Relaxed surfaces of FeGeV2 (P42/mmc)

Miller indices refer to the conventional cell with roughly a = 4.7 Å, c = 4.8 Å. A slab's termination, or an adsorbate's site, needn't be the most stable one. Unless it was free, the lattice is the bulk crystal's, which may come from another functional.

A (100) slab (6 Fe, 6 Ge and 12 V atoms, net moment 8.5 μB), relaxed in r2SCAN with the first 8 atoms held:
24
Lattice="4.6575 0 0 0 4.7338 0 0 0 27.3537" pbc="T T F"
Ge 2.329 0 11.938
Fe 0 1.183 11.938
Fe 0 3.55 11.938
V 2.329 2.367 13.116
V 1.179 0 14.266
V 3.479 0 14.266
Ge 0 2.367 14.266
V 2.329 2.367 15.416
Ge 2.329 0 7.142
Fe 0 1.141 7.47
Fe 0 3.592 7.47
V 2.329 2.367 8.204
V 1.2 0 9.61
V 3.457 0 9.61
Ge 0 2.367 9.669
V 2.329 2.367 10.731
Ge 2.329 0 16.581
Fe 0 1.19 16.616
Fe 0 3.544 16.616
V 2.329 2.367 17.853
V 1.214 0 18.868
V 3.443 0 18.868
Ge 0 2.367 19.003
V 2.329 2.367 20.129

A (100) slab (12 Fe, 12 Ge and 24 V atoms, net moment 20.5 μB), relaxed in r2SCAN with the first 18 atoms held:
48
Lattice="6.6409 0 0 0.1078 6.64 0 0 0 28.5326" pbc="T T F"
V 3.32 0 11.938
V 0.054 3.32 11.938
V 5.814 0.84 13.087
Ge 1.687 1.66 13.087
V 4.201 2.48 13.087
V 2.548 4.16 13.087
Ge 5.062 4.98 13.087
V 0.935 5.8 13.087
V 3.32 0 14.237
V 0.054 3.32 14.237
Fe 0.844 0.83 15.416
Ge 5.008 1.66 15.416
Fe 2.531 2.49 15.416
Fe 4.218 4.15 15.416
Ge 1.741 4.98 15.416
Fe 5.905 5.81 15.416
V 3.32 0 16.595
V 0.054 3.32 16.595
V 3.32 0 7.256
Ge 1.632 1.716 8.308
Ge 5.117 4.924 8.308
V 5.781 0.829 8.53
V 4.189 2.447 8.53
V 2.559 4.193 8.53
V 0.968 5.811 8.53
V 0.054 3.32 9.408
V 3.32 0 9.505
Fe 0.856 0.823 10.741
Fe 2.538 2.478 10.741
Fe 4.211 4.162 10.741
Fe 5.893 5.817 10.741
Ge 5.028 1.68 10.781
Ge 1.721 4.96 10.781
Ge 1.699 1.648 17.694
Ge 5.049 4.992 17.694
V 5.803 0.855 17.761
V 4.215 2.468 17.761
V 2.533 4.172 17.761
V 0.946 5.785 17.761
V 0.054 3.32 18.945
V 3.32 0 19.154
Fe 0.81 0.854 19.951
Fe 2.508 2.524 19.951
Fe 4.241 4.116 19.951
Fe 5.939 5.786 19.951
Ge 4.974 1.627 20.227
Ge 1.775 5.013 20.227
V 0.054 3.32 21.218

A (001) slab (12 Fe, 12 Ge and 24 V atoms, net moment 12 μB), relaxed in r2SCAN:
48
Lattice="6.5868 0 0 0 6.5868 0 0 0 28.7614" pbc="T T F"
Fe 0 0 7.43
Ge 1.691 1.691 8.375
Ge 4.895 4.895 8.375
V 4.161 0.779 8.565
V 5.808 2.426 8.565
V 0.779 4.161 8.565
V 2.426 5.808 8.565
Fe 3.293 3.293 9.486
Fe 0 0 9.682
V 2.469 0.811 10.822
V 0.811 2.469 10.822
V 5.776 4.118 10.822
V 4.118 5.776 10.822
Ge 4.931 1.656 10.877
Ge 1.656 4.931 10.877
Fe 3.293 3.293 11.947
Fe 0 0 12.048
V 4.104 0.812 13.208
Ge 1.65 1.65 13.189
V 5.775 2.483 13.208
V 0.812 4.104 13.208
Ge 4.937 4.937 13.189
V 2.483 5.775 13.208
Fe 0 0 14.402
Fe 3.293 3.293 14.36
V 2.482 0.811 15.553
Ge 4.943 1.643 15.572
V 0.811 2.482 15.553
V 5.776 4.105 15.553
Ge 1.643 4.943 15.572
V 4.105 5.776 15.553
Fe 3.293 3.293 16.714
Fe 0 0 16.814
V 4.104 0.825 17.939
Ge 1.637 1.637 17.884
V 5.762 2.483 17.939
V 0.825 4.104 17.939
Ge 4.949 4.949 17.884
V 2.483 5.762 17.939
Fe 3.293 3.293 19.079
Fe 0 0 19.275
V 2.515 0.867 20.196
V 0.867 2.515 20.196
V 5.719 4.072 20.196
V 4.072 5.719 20.196
Ge 4.985 1.602 20.386
Ge 1.602 4.985 20.386
Fe 3.293 3.293 21.331

A (110) slab (8 Fe, 8 Ge and 16 V atoms, net moment 9.6 μB), relaxed in r2SCAN:
32
Lattice="4.7338 0 0 0 6.5868 0 0 0 27.7335" pbc="T T F"
Ge 0 4.797 7.342
V 0 0.928 8.086
V 2.367 5.421 8.081
Fe 1.172 3.325 9.067
Fe 3.561 3.325 9.067
V 2.367 0.809 9.606
V 0 5.852 9.684
Ge 0 1.633 10.619
Ge 2.367 5.027 10.637
V 2.367 2.485 11.351
V 0 4.135 11.407
Fe 1.18 0.026 12.228
Fe 3.554 0.026 12.228
V 0 2.517 13.058
V 2.367 4.121 13.067
Ge 2.367 1.675 13.85
Ge 0 4.968 13.884
V 0 0.828 14.667
V 2.367 5.811 14.676
Fe 1.187 3.319 15.506
Fe 3.547 3.319 15.506
V 2.367 0.841 16.326
V 0 5.778 16.382
Ge 0 1.734 17.096
Ge 2.367 4.926 17.115
V 2.367 2.559 18.05
V 0 4.102 18.127
Fe 1.195 0.032 18.667
Fe 3.539 0.032 18.667
V 2.367 4.221 19.648
V 0 2.127 19.652
Ge 2.367 1.504 20.392

A (211) slab (12 Fe, 12 Ge and 24 V atoms, net moment 13.5 μB), relaxed in r2SCAN:
48
Lattice="6.6409 0 0 -0.1078 8.1106 0 0 0 25.0458" pbc="T T F"
V 2.845 3.775 7.443
Fe 0.509 7.478 7.452
V 3.169 0.488 7.613
Ge 5.134 2.63 7.717
V 0.029 4.752 7.69
Ge 4.73 6.573 7.723
V 0.986 2.074 8.188
Fe 2.257 6.132 8.324
V 5.866 0.629 9.147
Fe 4.06 4.707 9.26
V 3.369 1.979 9.539
Ge 1.696 0.022 9.742
Ge 1.589 4.008 9.72
V 6.547 6.057 9.673
V 4.084 7.419 10.129
Fe 5.775 3.369 10.159
Fe 0.847 2.003 11.08
V 2.43 6.055 11.1
Ge 4.994 1.302 11.538
V 3.331 3.332 11.549
Ge 4.935 5.376 11.595
V -0.07 7.372 11.577
Fe 2.541 0.646 12.053
V 0.811 4.722 12.076
V 5.83 3.302 12.97
Fe 4.1 7.378 12.993
V 0.07 0.652 13.469
Ge 1.706 2.648 13.451
V 3.309 4.691 13.496
Ge 1.647 6.722 13.508
V 4.211 1.969 13.946
Fe 5.794 6.021 13.966
V 2.557 0.605 14.917
Fe 0.866 4.655 14.886
Ge 5.052 4.016 15.326
Ge 4.945 8.002 15.304
V 0.094 1.967 15.373
V 3.272 6.045 15.507
Fe 2.581 3.316 15.786
V 0.775 7.394 15.899
Fe 4.384 1.892 16.722
V 5.655 5.95 16.858
Ge 1.911 1.451 17.323
Ge 1.507 5.394 17.328
V -0.029 3.272 17.356
V 3.472 7.536 17.433
Fe 6.132 0.546 17.594
V 3.796 4.249 17.603

A (210) slab (20 Fe, 20 Ge and 40 V atoms, net moment 20.2 μB), relaxed in r2SCAN:
80
Lattice="4.7338 0 0 0 20.8291 0 0 0 24.9746" pbc="T T F"
Ge 0 18.521 7.328
V 0 2.225 7.909
V 0 12.617 7.881
Ge 2.367 11.469 8.119
Ge 2.367 1.038 8.186
V 2.367 3.724 8.24
V 2.367 8.595 8.188
V 2.367 14.181 8.235
V 2.367 19.001 8.182
Fe 1.186 6.279 8.519
Fe 3.548 6.279 8.519
Fe 1.187 16.672 8.519
Fe 3.546 16.672 8.519
V 0 20.736 8.747
V 0 10.466 8.847
Ge 0 4.238 9.383
Ge 0 14.628 9.376
V 0 8.309 9.78
V 0 18.736 9.925
V 2.367 9.868 10.185
V 2.367 20.271 10.221
Fe 1.195 2.089 10.341
Fe 3.539 2.089 10.341
Fe 1.192 12.501 10.34
Fe 3.542 12.501 10.34
V 2.367 4.708 10.433
V 2.367 15.121 10.427
Ge 2.367 7.327 10.533
Ge 2.367 17.726 10.52
V 0 6.244 11.021
V 0 16.63 11.039
Ge 0 0.022 11.354
Ge 0 10.384 11.369
V 0 4.2 11.992
V 0 14.61 11.999
V 2.367 0.522 12.408
V 2.367 10.941 12.397
Ge 2.367 3.124 12.487
Fe 1.172 8.322 12.496
Fe 3.562 8.322 12.496
Ge 2.367 13.539 12.487
Fe 1.172 18.755 12.479
Fe 3.562 18.755 12.479
V 2.367 5.727 12.566
V 2.367 16.137 12.577
V 0 2.048 12.982
V 0 12.468 12.976
Ge 0 6.226 13.62
Ge 0 16.693 13.605
V 0 10.448 13.936
V 0 0.005 13.954
Ge 2.367 19.751 14.442
V 2.367 1.541 14.541
Ge 2.367 9.352 14.455
V 2.367 11.957 14.548
Fe 1.195 4.16 14.634
Fe 3.539 4.16 14.634
Fe 1.192 14.577 14.634
Fe 3.542 14.577 14.634
V 2.367 6.807 14.754
V 2.367 17.21 14.79
V 0 8.342 15.049
V 0 18.769 15.195
Ge 0 2.011 15.591
Ge 0 12.45 15.599
V 0 16.612 16.128
V 0 6.341 16.228
Fe 1.187 10.406 16.455
Fe 3.546 10.406 16.455
Fe 1.186 20.798 16.455
Fe 3.548 20.798 16.455
V 2.367 2.524 16.735
V 2.367 12.897 16.739
Ge 2.367 5.211 16.789
V 2.367 8.077 16.793
V 2.367 18.482 16.786
Ge 2.367 15.609 16.856
V 0 4.024 17.065
V 0 14.461 17.094
Ge 0 8.557 17.647

A (201) slab (20 Fe, 20 Ge and 40 V atoms, net moment 24.9 μB), relaxed in r2SCAN:
80
Lattice="4.6575 0 0 0 21.1024 0 0 0 25.008" pbc="T T F"
Ge 0 1.189 7.43
Fe 0 17.863 8.034
Fe 0 7.296 8.054
Ge 2.329 8.553 8.144
V 2.329 0.728 8.227
V 2.329 5.939 8.224
V 2.329 16.5 8.225
Ge 2.329 19.135 8.188
V 2.329 11.199 8.258
V 1.258 3.228 8.413
V 3.399 3.228 8.413
V 1.12 13.755 8.461
V 3.538 13.755 8.461
Fe 0 9.531 8.836
Fe 0 20.111 8.814
Ge 0 5.283 9.417
Ge 0 15.862 9.412
Fe 0 11.739 9.736
Fe 0 1.111 9.952
V 2.329 10.11 10.335
V 2.329 20.673 10.333
V 2.329 4.86 10.379
V 1.188 7.483 10.391
V 3.47 7.483 10.391
V 2.329 15.425 10.365
V 1.192 18.036 10.398
V 3.465 18.036 10.398
Ge 2.329 2.177 10.463
Ge 2.329 12.748 10.461
Fe 0 3.247 10.968
Fe 0 13.779 10.974
Ge 0 9.649 11.406
Ge 0 20.137 11.457
Fe 0 5.357 12.036
Fe 0 15.917 12
V 1.179 1.143 12.512
V 3.478 1.143 12.512
V 2.329 3.802 12.549
Ge 2.329 6.439 12.504
V 2.329 9.077 12.459
V 1.179 11.736 12.496
V 3.478 11.736 12.496
V 2.329 14.373 12.522
Ge 2.329 16.991 12.504
V 2.329 19.608 12.486
Fe 0 7.521 12.972
Fe 0 18.064 13.008
Ge 0 3.23 13.602
Ge 0 13.844 13.551
Fe 0 9.632 14.04
Fe 0 20.202 14.034
Ge 2.329 0.13 14.547
Ge 2.329 10.702 14.545
V 1.188 5.395 14.617
V 3.47 5.395 14.617
V 2.329 8.019 14.629
V 1.192 15.945 14.61
V 3.465 15.945 14.61
V 2.329 18.556 14.643
V 2.329 2.769 14.673
V 2.329 13.308 14.675
Fe 0 11.767 15.056
Fe 0 1.14 15.272
Ge 0 7.595 15.591
Ge 0 18.119 15.596
Fe 0 3.347 16.172
Fe 0 13.87 16.194
V 1.12 20.226 16.547
V 3.538 20.226 16.547
V 1.258 9.651 16.595
V 3.399 9.651 16.595
V 2.329 1.68 16.75
V 2.329 6.939 16.784
V 2.329 12.15 16.781
Ge 2.329 14.846 16.82
V 2.329 17.481 16.783
Ge 2.329 4.325 16.864
Fe 0 5.583 16.954
Fe 0 16.118 16.974
Ge 0 11.69 17.578

A (102) slab (20 Fe, 20 Ge and 40 V atoms, net moment 27.9 μB), relaxed in r2SCAN:
80
Lattice="9.3151 0 0 0 10.4489 0 0 0 25.1103" pbc="T T F"
Ge 2.329 10.428 7.386
V 2.329 4.432 7.871
V 6.986 4.388 7.884
Ge 0.002 3.101 8.203
Ge 4.656 3.101 8.203
Fe 4.684 0.37 8.303
Fe 9.288 0.37 8.303
Fe 0 5.706 8.356
Fe 4.658 5.706 8.356
V 5.755 8.385 8.444
V 8.217 8.385 8.444
V 1.09 8.406 8.452
V 3.567 8.406 8.452
V 2.329 2.165 8.811
V 6.986 2.186 8.842
Ge 6.986 6.354 9.442
Ge 2.329 6.364 9.456
V 6.986 0.06 9.777
V 2.329 0.06 9.966
Fe 0.034 1.61 10.364
Fe 4.624 1.61 10.364
V 1.178 4.223 10.433
V 3.48 4.223 10.433
V 5.834 4.204 10.433
V 8.138 4.204 10.433
Fe 0.006 6.804 10.445
Fe 4.652 6.804 10.445
Ge 0.003 9.438 10.533
Ge 4.654 9.438 10.533
V 2.329 8.423 11.024
V 6.986 8.45 10.965
Ge 6.986 2.11 11.438
Ge 2.329 2.158 11.484
V 6.986 6.337 12.048
V 2.329 6.339 12.078
V 5.853 0.06 12.544
V 8.119 0.06 12.544
Fe 4.669 2.697 12.508
Fe 9.304 2.697 12.508
V 1.196 0.077 12.567
V 3.462 0.077 12.567
Ge 0 5.293 12.555
Ge 4.658 5.293 12.555
Fe 0.011 7.889 12.602
Fe 4.646 7.889 12.602
V 6.986 4.247 13.032
V 2.329 4.249 13.062
Ge 6.986 8.428 13.626
Ge 2.329 8.476 13.672
V 2.329 2.136 14.145
V 6.986 2.163 14.086
Ge 4.661 1.148 14.577
Ge 9.312 1.148 14.577
Fe 4.663 3.782 14.666
Fe 9.31 3.782 14.666
V 1.177 6.382 14.677
V 3.481 6.382 14.677
V 5.835 6.363 14.678
V 8.138 6.363 14.678
Fe 4.691 8.975 14.746
Fe 9.281 8.975 14.746
V 6.986 0.077 15.145
V 2.329 0.077 15.334
Ge 2.329 4.232 15.669
Ge 6.986 4.222 15.654
V 2.329 8.4 16.269
V 6.986 8.421 16.299
V 1.098 2.201 16.667
V 3.56 2.201 16.667
V 5.748 2.18 16.658
V 8.225 2.18 16.658
Fe 0 4.88 16.754
Fe 4.657 4.88 16.754
Fe 0.027 10.216 16.807
Fe 4.631 10.216 16.807
Ge 4.659 7.485 16.908
Ge 9.313 7.485 16.908
V 2.329 6.198 17.226
V 6.986 6.154 17.239
Ge 6.986 0.158 17.724

A (101) slab (8 Fe, 8 Ge and 16 V atoms, net moment 7.7 μB), relaxed in r2SCAN with the first 12 atoms held:
32
Lattice="4.6575 0 0 0 6.6409 0 0 0 27.01" pbc="T T F"
Ge 2.329 0.108 11.43
Ge 0 3.428 11.43
V 2.329 2.622 12.25
Fe 0 0.951 12.26
V 1.179 5.115 13.09
V 3.479 5.115 13.09
V 2.329 0.968 13.93
Fe 0 2.639 13.92
Ge 0 0.162 14.75
Ge 2.329 3.482 14.75
Fe 0 4.326 15.58
V 2.329 5.996 15.57
V 2.329 1.093 7.305
Fe 0 2.276 7.513
Ge 2.329 3.51 8.017
Ge 0 6.543 8.061
V 2.329 5.947 8.917
Fe 0 4.145 8.961
V 1.178 1.753 9.781
V 3.479 1.753 9.781
V 2.329 4.262 10.563
Fe 0 5.901 10.598
V 1.181 1.861 16.385
V 3.477 1.861 16.385
Fe 0 6.066 17.211
V 2.329 4.298 17.307
Ge 2.329 0.221 18.046
Ge 0 3.504 18.08
Fe 0 1.083 18.862
V 2.329 2.607 18.966
V 1.119 5.263 19.6
V 3.538 5.263 19.6

A (221) slab (14 Fe, 14 Ge and 28 V atoms, net moment 20.6 μB), relaxed in r2SCAN with the first 21 atoms held:
56
Lattice="6.5868 0 0 3.2934 10.024 0 0 0 25.4372" pbc="T T F"
Fe 3.293 6.742 10.779
V 4.106 0.339 11.178
Ge 4.94 2.848 11.168
V 5.774 5.357 11.158
Fe 3.293 8.978 11.557
Ge 8.233 5.083 11.946
V 7.4 7.593 11.936
V 2.48 2.574 11.956
Fe 6.587 1.189 12.335
V 4.106 4.81 12.733
Ge 4.94 7.319 12.723
V 5.774 9.828 12.714
Fe 6.587 3.425 13.112
V 4.106 2.04 13.491
V 2.48 7.045 13.511
Ge 8.233 9.554 13.501
Fe 6.587 5.66 13.89
Ge 1.647 1.766 14.279
V 2.48 4.275 14.269
V 4.106 9.281 14.288
Fe 6.587 7.896 14.668
Ge 4.749 1.695 7.333
V 8.56 9.235 7.288
Fe 6.603 7.717 7.888
V 0.939 1.483 7.982
V 2.545 6.567 7.99
Ge 1.742 3.97 8.108
Fe 6.561 9.986 8.543
V 4.142 8.718 8.714
V 5.634 3.674 8.754
Ge 4.885 6.179 8.88
Fe 3.246 2.234 9.285
V 5.821 0.915 9.526
V 7.448 5.936 9.566
Ge 8.313 8.408 9.687
Fe 3.29 4.486 10.051
V 7.348 3.141 10.34
Ge 1.604 0.611 10.418
V 5.747 8.145 10.408
Ge 5.004 4.009 14.993
V 5.827 1.469 15.132
V 4.159 6.511 15.061
Fe 3.308 0.14 15.395
Ge 8.152 6.232 15.759
V 9.013 8.725 15.88
V 7.344 3.673 15.972
Fe 3.298 2.378 16.135
Ge 5.016 8.502 16.595
V 0.975 1.06 16.726
V 5.777 5.911 16.7
Fe 3.329 4.671 16.84
Ge 4.804 0.658 17.373
V 5.385 3.212 17.428
Fe 3.34 6.904 17.532
V 7.386 8.057 17.462
V 7.885 5.067 18.044

A (111) slab (16 Fe, 16 Ge and 32 V atoms, net moment 24 μB), relaxed in r2SCAN:
64
Lattice="6.5868 0 0 0 11.5334 0 0 0 25.3907" pbc="T T F"
V 5.916 11.379 7.299
V 5.218 2.552 7.373
Fe 3.319 0.796 7.489
Ge 4.787 4.992 7.953
Ge 1.621 10.524 7.981
V 0.872 1.551 8.524
V 1.031 4.464 8.557
V 4.064 7.396 8.592
Fe 6.427 8.688 8.614
V 4.26 10.242 8.645
Fe 3.296 2.854 8.714
Ge 1.63 6.91 9.3
Ge 5.056 1.047 9.434
V 5.847 3.558 9.837
V 2.465 0.583 9.993
Fe 3.273 4.885 9.995
V 5.724 6.399 9.952
V 2.525 9.265 9.977
Fe 0.045 10.622 10.012
Ge 1.613 2.981 10.684
Ge 4.914 8.752 10.737
V 4.125 2.572 11.322
V 0.83 5.421 11.315
Fe 3.275 6.846 11.337
Fe 0.046 1.078 11.361
V 0.837 8.313 11.351
V 4.124 11.169 11.362
Ge 4.952 4.973 11.985
Ge 1.68 10.707 12.033
V 2.52 1.594 12.672
Fe 0 3.058 12.673
V 2.512 4.486 12.699
V 5.805 7.358 12.691
Fe 3.294 8.786 12.718
V 5.813 10.25 12.719
Ge 4.973 1.137 13.358
Ge 1.658 6.871 13.406
V 0.831 0.675 14.029
V 4.13 3.531 14.04
Fe 3.34 10.766 14.029
Fe 6.569 4.998 14.054
V 4.123 6.422 14.075
V 0.831 9.272 14.068
Ge 1.621 3.092 14.654
Ge 4.906 8.863 14.707
Fe 3.339 1.222 15.379
V 5.819 2.579 15.414
V 2.43 5.445 15.439
Fe 6.566 6.959 15.395
V 5.758 11.261 15.397
V 2.553 8.285 15.554
Ge 1.762 10.797 15.957
Ge 4.924 4.934 16.091
V 0.966 1.601 16.746
Fe 0.003 8.99 16.677
Fe 3.133 3.156 16.777
V 0.771 4.448 16.799
V 4.324 7.38 16.834
V 4.165 10.293 16.867
Ge 4.915 1.32 17.409
Ge 1.493 6.852 17.437
Fe 0.025 11.048 17.902
V 1.925 9.292 18.017
V 2.623 0.465 18.092

A (112) slab (12 Fe, 12 Ge and 24 V atoms, net moment 16.5 μB), relaxed in r2SCAN:
48
Lattice="6.5868 0 0 0 8.1114 0 0 0 25.1431" pbc="T T F"
V 4.064 2.21 7.364
V 5.816 6.265 7.364
Ge 1.598 1.396 7.706
Fe 6.501 3.366 7.729
Ge 1.696 5.452 7.706
Fe 3.379 7.421 7.729
V 5.704 0.826 8.321
V 4.176 4.881 8.321
V 2.458 3.479 9.176
V 0.836 7.534 9.176
Fe 3.265 0.764 9.638
Fe 0.028 4.82 9.638
Ge 4.918 2.833 9.751
Ge 4.962 6.889 9.751
V 0.81 2.145 10.175
V 2.483 6.201 10.175
V 5.773 0.827 11.127
V 4.107 4.883 11.127
Ge 1.639 0.128 11.595
Fe 3.285 2.146 11.615
Ge 1.654 4.184 11.595
Fe 0.008 6.201 11.615
V 5.79 3.513 12.124
V 4.09 7.568 12.124
V 0.796 2.189 13.019
V 2.497 6.245 13.019
Ge 4.932 1.518 13.548
Fe 3.301 3.556 13.528
Ge 4.948 5.574 13.548
Fe 6.579 7.612 13.528
V 2.479 0.819 14.016
V 0.814 4.875 14.016
V 5.776 3.556 14.968
V 4.104 7.612 14.968
Ge 1.668 2.869 15.392
Ge 1.625 6.924 15.392
Fe 6.558 0.882 15.505
Fe 3.322 4.937 15.505
V 4.129 2.223 15.967
V 5.751 6.279 15.967
V 2.411 0.821 16.822
V 0.882 4.876 16.822
Ge 4.891 0.25 17.437
Fe 0.086 2.336 17.414
Ge 4.989 4.306 17.437
Fe 3.207 6.392 17.414
V 2.523 3.492 17.779
V 0.77 7.548 17.779
